Relaxed surfaces of Sc3SbTe3 (I4132)

Miller indices refer to the conventional cell with roughly a = 11.7 Å. A slab's termination, or an adsorbate's site, needn't be the most stable one. Unless it was free, the lattice is the bulk crystal's, which may come from another functional.

A (100) slab with N added as an adsorbate (1 N, 8 Sb, 24 Sc and 24 Te atoms), relaxed in RPBE with the first 28 atoms held:
57
Lattice="11.9077 0 0 0 11.9077 0 0 0 23.8879" pbc="T T F"
Te 7.474 1.638 5.758
Te 4.434 4.316 5.758
Sb 1.453 1.512 6.127
Sb 10.454 4.442 6.127
Te 7.541 7.313 6.109
Te 4.367 10.549 6.109
Te 1.417 7.45 6.175
Te 10.491 10.412 6.175
Sc 4.524 1.534 6.41
Sc 10.341 1.526 6.415
Sc 1.566 4.428 6.415
Sc 7.384 4.42 6.41
Sc 10.399 7.355 6.491
Sc 1.508 10.507 6.491
Sc 7.418 7.438 9.007
Sc 4.489 10.423 9.007
Sc 1.48 1.499 9.14
Sc 10.427 4.455 9.14
Te 10.417 1.478 9.25
Te 1.49 4.476 9.25
Sc 1.511 7.457 9.178
Te 4.456 7.475 9.237
Te 7.452 10.386 9.237
Sc 10.396 10.405 9.178
Te 4.443 1.473 9.268
Te 7.465 4.48 9.268
Sb 10.425 7.433 9.34
Sb 1.483 10.428 9.34
Sb 7.444 7.416 12.015
Te 1.508 1.485 12.127
Te 10.472 4.468 12.086
Sb 4.471 10.429 12.059
Te 7.446 1.449 12.198
Sc 4.478 1.504 12.229
Te 4.51 4.474 12.167
Sc 4.457 7.445 12.189
Te 1.502 7.486 12.175
Sc 7.469 10.35 12.195
Te 10.414 10.374 12.178
Sc 10.448 7.433 12.371
Sc 1.471 10.431 12.374
Sc 7.51 4.449 12.489
N 7.918 4.848 14.488
Sc 7.49 6.85 14.822
Sc 3.874 4.543 14.948
Sc 9.964 4.47 14.868
Sc 4.496 10.47 14.896
Sc 7.568 1.122 15.013
Sc 1.264 1.617 14.968
Te 4.568 7.411 15.203
Te 7.363 10.21 15.229
Sb 4.434 1.561 15.275
Te 10.273 7.303 15.32
Te 1.653 10.662 15.31
Te 10.283 1.685 15.703
Te 1.207 4.337 15.756
Sb 6.589 3.737 15.964

A (100) slab (8 Sb, 24 Sc and 24 Te atoms), relaxed in RPBE with the first 28 atoms held:
56
Lattice="11.9077 0 0 0 11.9077 0 0 0 23.8879" pbc="T T F"
Te 7.474 1.638 5.758
Te 4.434 4.316 5.758
Sb 1.453 1.512 6.127
Sb 10.454 4.442 6.127
Te 7.541 7.313 6.109
Te 4.367 10.549 6.109
Te 1.417 7.45 6.175
Te 10.491 10.412 6.175
Sc 4.524 1.534 6.41
Sc 10.341 1.526 6.415
Sc 1.566 4.428 6.415
Sc 7.384 4.42 6.41
Sc 10.399 7.355 6.491
Sc 1.508 10.507 6.491
Sc 7.418 7.438 9.007
Sc 4.489 10.423 9.007
Sc 1.48 1.499 9.14
Sc 10.427 4.455 9.14
Te 10.417 1.478 9.25
Te 1.49 4.476 9.25
Sc 1.511 7.457 9.178
Te 4.456 7.475 9.237
Te 7.452 10.386 9.237
Sc 10.396 10.405 9.178
Te 4.443 1.473 9.268
Te 7.465 4.48 9.268
Sb 10.425 7.433 9.34
Sb 1.483 10.428 9.34
Sb 7.433 7.432 12.047
Sb 4.467 10.425 12.046
Te 1.507 1.469 12.12
Te 7.439 1.475 12.141
Te 4.459 4.472 12.137
Te 10.39 4.477 12.122
Sc 4.47 1.495 12.248
Sc 7.429 4.453 12.249
Te 1.493 7.473 12.151
Sc 4.438 7.454 12.209
Sc 7.462 10.404 12.211
Te 10.405 10.381 12.152
Sc 10.438 7.434 12.38
Sc 1.462 10.421 12.379
Sc 7.453 7.349 14.899
Sc 4.438 10.499 14.897
Sc 1.422 1.527 14.979
Sc 7.51 1.524 14.977
Sc 4.379 4.421 14.973
Sc 10.466 4.412 14.982
Te 4.529 7.444 15.21
Te 7.361 10.408 15.212
Sb 4.489 1.506 15.258
Sb 7.394 4.439 15.265
Te 10.31 7.305 15.279
Te 1.578 10.541 15.276
Te 10.376 1.636 15.642
Te 1.509 4.304 15.641
